Relaxed surfaces of WOTe7Cl5 (Pcca)

Miller indices refer to the conventional cell with roughly a = 26.9 Å, b = 8.4 Å, c = 7.8 Å. A slab's termination, or an adsorbate's site, needn't be the most stable one. Unless it was free, the lattice is the bulk crystal's, which may come from another functional.

A (210) slab with H added as an adsorbate (40 Cl, 1 H, 8 O, 56 Te and 8 W atoms, net moment 0.2 μB), relaxed in RPBE with the first 92 atoms held:
113
Lattice="7.702 0 0 0 30.8639 0 0 0 29.0256" pbc="T T F"
Cl 1.884 0.098 6.201
Cl 5.828 15.538 6.194
Te 3.456 2.463 6.765
Te 4.246 17.893 6.764
Te 0.67 3.272 6.972
Te 7.029 18.707 6.973
Te 4.648 4.991 7.251
Te 3.051 20.419 7.251
Cl 1.969 8.971 7.624
Cl 5.733 24.404 7.623
Cl 5.809 8.305 8.045
Cl 1.893 23.736 8.046
Cl 5.807 11.582 8.162
Cl 1.895 27.014 8.162
Te 0.894 5.659 8.37
Te 6.805 21.093 8.374
Te 7.354 14.861 8.74
Te 0.349 30.293 8.739
Cl 1.955 12.043 8.819
Cl 5.746 27.475 8.82
Te 4.547 14.715 9.545
Te 3.155 30.147 9.545
Te 0 2.181 9.789
Te 3.851 2.181 9.789
O 0.109 9.897 9.789
W 2.2 9.897 9.789
O 3.96 9.897 9.789
W 6.051 9.897 9.789
Te 0 17.613 9.789
Te 3.851 17.613 9.789
W 1.651 25.329 9.789
O 3.742 25.329 9.789
W 5.502 25.329 9.789
O 7.593 25.329 9.789
Te 4.547 5.078 10.032
Te 3.155 20.51 10.032
Cl 1.954 7.723 10.686
Cl 5.749 23.155 10.686
Te 7.371 4.91 10.82
Te 0.331 20.342 10.82
Te 0.936 14.162 11.155
Te 6.766 29.594 11.155
Cl 5.805 8.143 11.356
Cl 1.898 23.575 11.356
Cl 5.807 11.456 11.551
Cl 1.895 26.888 11.551
Cl 1.956 10.806 11.959
Cl 5.746 26.238 11.959
Te 4.787 14.882 12.301
Te 2.915 30.314 12.301
Te 7.006 1.14 12.504
Te 0.696 16.572 12.504
Te 4.182 1.922 12.695
Te 3.52 17.354 12.695
Cl 1.926 4.239 13.069
Cl 5.777 19.671 13.069
Cl 5.777 4.483 13.457
Cl 1.926 19.915 13.457
Te 3.52 6.8 13.831
Te 4.182 22.232 13.831
Te 0.696 7.582 14.022
Te 7.006 23.014 14.022
Te 4.787 9.273 14.224
Te 2.915 24.704 14.224
Cl 1.956 13.349 14.566
Cl 5.746 28.78 14.566
Cl 5.807 12.698 14.974
Cl 1.895 28.13 14.974
Cl 1.898 0.579 15.17
Cl 5.805 16.011 15.17
Te 0.936 9.992 15.371
Te 6.766 25.424 15.371
Te 0.331 3.812 15.706
Te 7.371 19.244 15.706
Cl 5.749 0.999 15.84
Cl 1.954 16.431 15.84
Te 3.155 3.645 16.493
Te 4.547 19.077 16.493
Te 0 6.542 16.737
Te 3.851 6.542 16.737
O 0.109 14.258 16.737
W 2.2 14.258 16.737
O 3.96 14.258 16.737
W 6.051 14.258 16.737
Te 0 21.974 16.737
Te 3.851 21.974 16.737
W 1.651 29.69 16.737
O 3.742 29.69 16.737
W 5.502 29.69 16.737
O 7.593 29.69 16.737
Te 4.547 9.439 16.981
Te 3.155 24.871 16.981
Cl 1.956 12.117 17.724
Cl 5.75 27.536 17.697
Te 7.393 9.25 17.756
Te 0.347 24.724 17.784
Te 0.885 18.501 18.162
Te 6.969 3.284 18.267
Cl 5.82 12.566 18.379
Cl 1.892 27.999 18.357
Cl 1.892 0.401 18.488
Cl 5.806 15.842 18.488
Cl 1.971 15.185 18.906
Cl 5.736 30.601 18.899
Te 3.117 3.574 19.251
Te 4.654 19.169 19.274
Te 7.126 5.76 19.5
Te 0.672 20.889 19.556
Te 3.404 6.258 19.758
Te 3.457 21.695 19.763
Cl 1.872 24.041 20.34
H 4.072 11.647 20.654
Cl 3.933 10.605 21.407

A (210) slab (40 Cl, 8 O, 56 Te and 8 W atoms), relaxed in RPBE with the first 92 atoms held:
112
Lattice="7.702 0 0 0 30.8639 0 0 0 29.0256" pbc="T T F"
Cl 1.884 0.098 6.201
Cl 5.828 15.538 6.194
Te 3.456 2.463 6.765
Te 4.246 17.893 6.764
Te 0.67 3.272 6.972
Te 7.029 18.707 6.973
Te 4.648 4.991 7.251
Te 3.051 20.419 7.251
Cl 1.969 8.971 7.624
Cl 5.733 24.404 7.623
Cl 5.809 8.305 8.045
Cl 1.893 23.736 8.046
Cl 5.807 11.582 8.162
Cl 1.895 27.014 8.162
Te 0.894 5.659 8.37
Te 6.805 21.093 8.374
Te 7.354 14.861 8.74
Te 0.349 30.293 8.739
Cl 1.955 12.043 8.819
Cl 5.746 27.475 8.82
Te 4.547 14.715 9.545
Te 3.155 30.147 9.545
Te 0 2.181 9.789
Te 3.851 2.181 9.789
O 0.109 9.897 9.789
W 2.2 9.897 9.789
O 3.96 9.897 9.789
W 6.051 9.897 9.789
Te 0 17.613 9.789
Te 3.851 17.613 9.789
W 1.651 25.329 9.789
O 3.742 25.329 9.789
W 5.502 25.329 9.789
O 7.593 25.329 9.789
Te 4.547 5.078 10.032
Te 3.155 20.51 10.032
Cl 1.954 7.723 10.686
Cl 5.749 23.155 10.686
Te 7.371 4.91 10.82
Te 0.331 20.342 10.82
Te 0.936 14.162 11.155
Te 6.766 29.594 11.155
Cl 5.805 8.143 11.356
Cl 1.898 23.575 11.356
Cl 5.807 11.456 11.551
Cl 1.895 26.888 11.551
Cl 1.956 10.806 11.959
Cl 5.746 26.238 11.959
Te 4.787 14.882 12.301
Te 2.915 30.314 12.301
Te 7.006 1.14 12.504
Te 0.696 16.572 12.504
Te 4.182 1.922 12.695
Te 3.52 17.354 12.695
Cl 1.926 4.239 13.069
Cl 5.777 19.671 13.069
Cl 5.777 4.483 13.457
Cl 1.926 19.915 13.457
Te 3.52 6.8 13.831
Te 4.182 22.232 13.831
Te 0.696 7.582 14.022
Te 7.006 23.014 14.022
Te 4.787 9.273 14.224
Te 2.915 24.704 14.224
Cl 1.956 13.349 14.566
Cl 5.746 28.78 14.566
Cl 5.807 12.698 14.974
Cl 1.895 28.13 14.974
Cl 1.898 0.579 15.17
Cl 5.805 16.011 15.17
Te 0.936 9.992 15.371
Te 6.766 25.424 15.371
Te 0.331 3.812 15.706
Te 7.371 19.244 15.706
Cl 5.749 0.999 15.84
Cl 1.954 16.431 15.84
Te 3.155 3.645 16.493
Te 4.547 19.077 16.493
Te 0 6.542 16.737
Te 3.851 6.542 16.737
O 0.109 14.258 16.737
W 2.2 14.258 16.737
O 3.96 14.258 16.737
W 6.051 14.258 16.737
Te 0 21.974 16.737
Te 3.851 21.974 16.737
W 1.651 29.69 16.737
O 3.742 29.69 16.737
W 5.502 29.69 16.737
O 7.593 29.69 16.737
Te 4.547 9.439 16.981
Te 3.155 24.871 16.981
Cl 1.955 12.111 17.705
Cl 5.747 27.543 17.704
Te 7.355 9.292 17.785
Te 0.349 24.731 17.78
Te 6.813 3.066 18.159
Te 0.904 18.503 18.152
Cl 5.807 12.573 18.363
Cl 1.896 28.007 18.365
Cl 1.893 0.419 18.48
Cl 5.81 15.851 18.478
Cl 1.966 15.182 18.9
Cl 5.734 30.614 18.901
Te 3.047 3.734 19.274
Te 4.657 19.191 19.273
Te 7.03 5.453 19.555
Te 0.666 20.891 19.553
Te 4.244 6.26 19.763
Te 3.447 21.72 19.755
Cl 5.828 8.617 20.329
Cl 1.917 24.082 20.337

A (210) slab (40 Cl, 8 O, 56 Te and 8 W atoms), relaxed in r2SCAN+rVV10 with the first 36 atoms held:
112
Lattice="7.702 0 0 0 30.8639 0 0 0 29.0082" pbc="T T F"
Te 7.37 9.288 12.017
Te 0.332 24.719 12.017
Te 6.847 3.103 12.466
Te 0.855 18.535 12.466
Cl 5.8 12.526 12.602
Cl 1.902 27.958 12.602
Cl 1.911 0.392 12.768
Cl 5.791 15.824 12.768
Cl 1.94 15.142 13.196
Cl 5.762 30.574 13.196
Te 2.996 3.754 13.503
Te 4.706 19.186 13.503
Te 7.008 5.536 13.756
Te 0.694 20.968 13.756
Te 4.183 6.237 13.931
Te 3.519 21.669 13.931
Cl 1.926 8.606 14.319
Cl 5.777 24.038 14.319
Cl 5.777 8.839 14.69
Cl 1.926 24.271 14.69
Te 3.519 11.208 15.077
Te 4.183 26.64 15.077
Te 0.694 11.909 15.252
Te 7.008 27.341 15.252
Te 4.706 13.691 15.506
Te 2.996 29.123 15.506
Cl 5.762 2.303 15.812
Cl 1.94 17.735 15.812
Cl 1.911 1.621 16.241
Cl 5.791 17.053 16.241
Cl 1.902 4.919 16.407
Cl 5.8 20.351 16.407
Te 0.855 14.342 16.543
Te 6.847 29.774 16.543
Te 0.332 8.157 16.992
Te 7.37 23.589 16.992
Cl 2.051 4.487 7.695
Cl 5.65 19.919 7.695
Te 3.513 6.964 8.092
Te 4.188 22.396 8.092
Te 0.729 7.624 8.297
Te 6.973 23.056 8.297
Te 4.605 9.481 8.608
Te 3.097 24.913 8.605
Cl 1.948 13.277 8.922
Cl 5.753 28.709 8.922
Cl 5.792 12.661 9.319
Cl 1.91 28.093 9.32
Cl 1.904 0.523 9.423
Cl 5.798 15.955 9.423
Te 0.87 10.031 9.624
Te 6.832 25.463 9.625
Cl 5.771 0.941 10.103
Te 0.395 3.767 10.078
Cl 1.931 16.373 10.103
Te 7.307 19.199 10.078
Te 3.188 3.579 10.782
Te 4.514 19.012 10.782
Te 3.88 6.52 11.046
O 0.101 14.24 11.048
W 2.211 14.24 11.029
W 6.062 14.276 11.002
Te 3.821 21.954 11.046
W 1.64 29.708 11.002
W 5.49 29.672 11.029
O 7.6 29.672 11.048
Te 0.016 6.514 11.077
O 3.952 14.242 11.052
Te 7.685 21.947 11.077
O 3.749 29.675 11.052
Te 4.556 9.438 11.355
Te 3.145 24.871 11.353
Cl 1.952 12.076 11.983
Cl 5.749 27.508 11.983
Cl 5.75 5.369 17.025
Cl 1.954 20.801 17.025
Te 3.146 8.006 17.653
Te 4.557 23.438 17.655
Te 7.686 10.931 17.931
Te 0.017 26.362 17.931
W 1.64 3.169 18.006
O 3.75 3.203 17.956
W 5.491 3.205 17.979
O 7.601 3.205 17.96
Te 3.822 10.925 17.962
O 0.102 18.637 17.96
W 2.212 18.637 17.979
O 3.953 18.634 17.957
W 6.062 18.601 18.006
Te 3.881 26.355 17.962
Te 4.515 13.866 18.226
Te 3.188 29.297 18.226
Cl 5.771 1.072 18.905
Te 7.307 13.678 18.931
Cl 1.931 16.503 18.905
Te 0.395 29.11 18.93
Te 6.832 7.414 19.384
Te 0.87 22.846 19.384
Cl 1.904 1.49 19.586
Cl 5.798 16.922 19.586
Cl 1.91 4.784 19.689
Cl 5.792 20.216 19.689
Cl 5.754 4.168 20.087
Cl 1.949 19.6 20.087
Te 3.097 7.964 20.4
Te 4.605 23.396 20.403
Te 6.973 9.821 20.711
Te 0.73 25.253 20.711
Te 4.189 10.481 20.916
Te 3.514 25.913 20.917
Cl 5.651 12.958 21.314
Cl 2.053 28.39 21.313

A (010) slab (40 Cl, 8 O, 56 Te and 8 W atoms), relaxed in r2SCAN+rVV10:
112
Lattice="7.702 0 0 0 26.1414 0 0 0 35.7565" pbc="T T F"
Cl 5.777 6.16 7.287
Cl 1.926 6.91 7.287
Cl 2.001 4.191 9.089
Cl 5.852 8.88 9.089
W 2.199 6.461 9.518
W 6.05 6.61 9.518
O 0.086 6.502 9.601
O 3.937 6.569 9.601
Cl 5.721 4.266 9.939
Cl 1.87 8.805 9.939
Cl 5.574 13.143 9.965
Cl 1.723 26.069 9.965
Te 3.52 1.798 11.349
Te 7.371 11.272 11.349
Te 4.215 15.194 11.603
Te 0.364 24.018 11.603
Te 0.745 2.503 11.878
Cl 1.953 6.069 11.872
Cl 5.804 7.001 11.872
Te 4.596 10.568 11.878
Te 7.014 15.498 12.151
Te 3.163 23.714 12.151
Te 4.982 3.74 12.724
Te 1.131 9.33 12.724
Te 3.155 16.837 13.543
Te 7.006 22.375 13.543
Te 0 0.141 13.62
Te 3.851 12.929 13.62
Te 3.854 0.192 13.758
Te 0.003 12.878 13.758
Te 1 3.842 14.243
Te 4.851 9.229 14.243
Te 6.906 16.603 14.646
Te 3.055 22.61 14.646
Te 4.578 2.529 15.267
Te 0.727 10.541 15.267
Cl 5.851 6.131 15.462
Cl 2 6.94 15.462
Te 3.176 15.072 15.68
Cl 1.852 19.31 15.671
Cl 5.703 19.902 15.671
Te 7.027 24.14 15.68
Te 7.415 1.91 15.837
Te 3.564 11.16 15.837
Te 0.367 14.614 16.228
Te 4.218 24.598 16.228
Cl 1.971 4.246 17.432
Cl 5.822 8.825 17.432
Cl 5.69 13.205 17.593
Cl 5.686 17.259 17.646
Cl 1.835 21.953 17.646
Cl 1.839 26.007 17.593
O 0.156 6.55 17.768
O 4.007 6.521 17.768
W 6.116 6.509 17.772
W 2.265 6.562 17.772
W 1.586 19.632 17.985
O 3.695 19.621 17.988
W 5.437 19.58 17.985
O 7.546 19.592 17.988
Cl 5.867 4.188 18.11
Cl 2.016 8.882 18.11
Cl 5.863 0.134 18.163
Cl 2.012 12.937 18.163
Cl 1.88 17.317 18.324
Cl 5.731 21.895 18.324
Te 3.484 1.543 19.529
Te 7.335 11.528 19.529
Te 4.138 14.981 19.919
Te 0.287 24.231 19.919
Te 0.675 2.001 20.077
Cl 1.999 6.239 20.086
Cl 5.85 6.832 20.086
Te 4.526 11.069 20.077
Cl 5.702 19.202 20.295
Cl 1.851 20.011 20.295
Te 6.975 15.6 20.489
Te 3.124 23.612 20.489
Te 4.647 3.532 21.111
Te 0.796 9.539 21.111
Te 2.851 16.913 21.514
Te 6.702 22.299 21.514
Te 7.699 13.263 21.999
Te 3.848 25.949 21.999
Te 3.851 13.212 22.136
Te 0 26 22.136
Te 0.696 3.767 22.213
Te 4.547 9.304 22.213
Te 6.571 16.811 23.033
Te 2.72 22.401 23.033
Te 4.539 2.427 23.605
Te 0.688 10.644 23.605
Te 3.106 15.574 23.879
Cl 1.898 19.14 23.885
Cl 5.749 20.072 23.885
Te 6.957 23.638 23.879
Te 7.338 2.123 24.154
Te 3.487 10.948 24.154
Te 0.331 14.869 24.408
Te 4.182 24.343 24.408
Cl 5.979 0.072 25.792
Cl 2.128 12.999 25.792
Cl 5.832 17.337 25.818
Cl 1.981 21.876 25.818
W 1.652 19.532 26.239
O 3.765 19.572 26.155
O 7.616 19.64 26.155
W 5.503 19.68 26.239
Cl 1.85 17.261 26.668
Cl 5.701 21.951 26.668
Cl 5.776 19.231 28.47
Cl 1.925 19.981 28.47

A (100) slab (40 Cl, 8 O, 56 Te and 8 W atoms), relaxed in r2SCAN+rVV10 with the first 92 atoms held:
112
Lattice="7.702 0 0 0 16.4076 0 0 0 45.4858" pbc="T T F"
Cl 5.8 0.411 11.974
Cl 1.949 15.997 11.974
Te 4.706 3.49 12.531
Te 0.855 4.714 12.531
Te 4.706 11.693 12.531
Te 0.855 12.918 12.531
Te 0.694 2.328 13.906
Te 4.545 5.876 13.906
Te 0.694 10.532 13.906
Te 4.545 14.08 13.906
Te 3.519 1.806 14.407
Te 7.37 6.397 14.407
Te 3.519 10.01 14.407
Te 7.37 14.601 14.407
Cl 5.777 0.219 16.208
Te 0 4.102 16.208
Te 3.851 4.102 16.208
Cl 1.926 7.985 16.208
Cl 5.777 8.423 16.208
Te 0 12.306 16.208
Te 3.851 12.306 16.208
Cl 1.926 16.188 16.208
Te 0.332 1.806 18.009
Te 4.183 6.397 18.009
Te 0.332 10.01 18.009
Te 4.183 14.601 18.009
Te 3.157 2.328 18.509
Te 7.008 5.876 18.509
Te 3.157 10.532 18.509
Te 7.008 14.08 18.509
Te 6.847 3.49 19.884
Te 2.996 4.714 19.884
Te 6.847 11.693 19.884
Te 2.996 12.918 19.884
Cl 5.753 0.411 20.441
Cl 1.902 7.793 20.441
Cl 5.753 8.614 20.441
Cl 1.902 15.997 20.441
Cl 1.911 2.304 22.34
Cl 5.762 5.899 22.34
Cl 1.911 10.508 22.34
Cl 5.762 14.103 22.34
W 1.636 0 22.743
O 3.745 0 22.743
W 5.487 0 22.743
O 7.596 0 22.743
W 1.636 8.204 22.743
O 3.745 8.204 22.743
W 5.487 8.204 22.743
O 7.596 8.204 22.743
Cl 5.762 2.304 23.146
Cl 1.911 5.899 23.146
Cl 5.762 10.508 23.146
Cl 1.911 14.103 23.146
Cl 1.902 0.411 25.045
Cl 5.753 7.793 25.045
Cl 1.902 8.614 25.045
Cl 5.753 15.997 25.045
Te 2.996 3.49 25.602
Te 6.847 4.714 25.602
Te 2.996 11.693 25.602
Te 6.847 12.918 25.602
Te 7.008 2.328 26.977
Te 3.157 5.876 26.977
Te 7.008 10.532 26.977
Te 3.157 14.08 26.977
Te 4.183 1.806 27.477
Te 0.332 6.397 27.477
Te 4.183 10.01 27.477
Te 0.332 14.601 27.477
Cl 1.926 0.219 29.278
Te 0 4.102 29.278
Te 3.851 4.102 29.278
Cl 5.777 7.985 29.278
Cl 1.926 8.423 29.278
Te 0 12.306 29.278
Te 3.851 12.306 29.278
Cl 5.777 16.188 29.278
Te 7.37 1.806 31.079
Te 3.519 6.397 31.079
Te 7.37 10.01 31.079
Te 3.519 14.601 31.079
Te 4.545 2.328 31.58
Te 0.694 5.876 31.58
Te 4.545 10.532 31.58
Te 0.694 14.08 31.58
Te 0.855 3.49 32.954
Te 4.706 4.714 32.954
Te 0.855 11.693 32.954
Te 4.706 12.918 32.954
Cl 5.8 7.793 33.511
Cl 1.949 8.614 33.511
Cl 1.951 0.414 7.404
Cl 5.802 15.994 7.404
Cl 5.798 2.288 9.316
Cl 1.947 14.119 9.316
W 2.207 0.002 9.63
W 6.058 16.406 9.63
O 3.947 0.005 9.699
O 0.096 16.403 9.699
Cl 1.931 2.292 10.131
Cl 5.782 14.116 10.131
Cl 1.931 5.912 35.355
Cl 5.782 10.496 35.355
O 0.096 8.208 35.786
O 3.947 8.199 35.786
W 2.207 8.202 35.855
W 6.058 8.205 35.855
Cl 5.799 5.916 36.17
Cl 1.948 10.492 36.17
Cl 1.951 7.79 38.081
Cl 5.802 8.617 38.081
